Relaxed crystal structures

V5Ge (Cmmm), relaxed in r2SCAN:
{"group": "Cmmm", "cell": {"a": 4.131, "b": 12.311, "c": 3.143}, "sites": [["V", "2a", 0, 0, 0], ["V", "4i", 0, 0.3272, 0], ["V", "4j", 0, 0.1609, 0.5], ["Ge", "2c", 0.5, 0, 0.5]]}

V5Ge (P42/mmc), relaxed in r2SCAN:
{"group": "P4_2/mmc", "cell": {"a": 4.741, "c": 14.198}, "sites": [["V", "2c", 0, 0.5, 0], ["Ge", "4i", 0, 0.5, 0.3327], ["V", "2e", 0, 0, 0.25], ["V", "4g", 0, 0, 0.0817], ["V", "4k", 0.2548, 0.5, 0.5], ["V", "8p", 0.5, 0.2451, 0.3362]]}
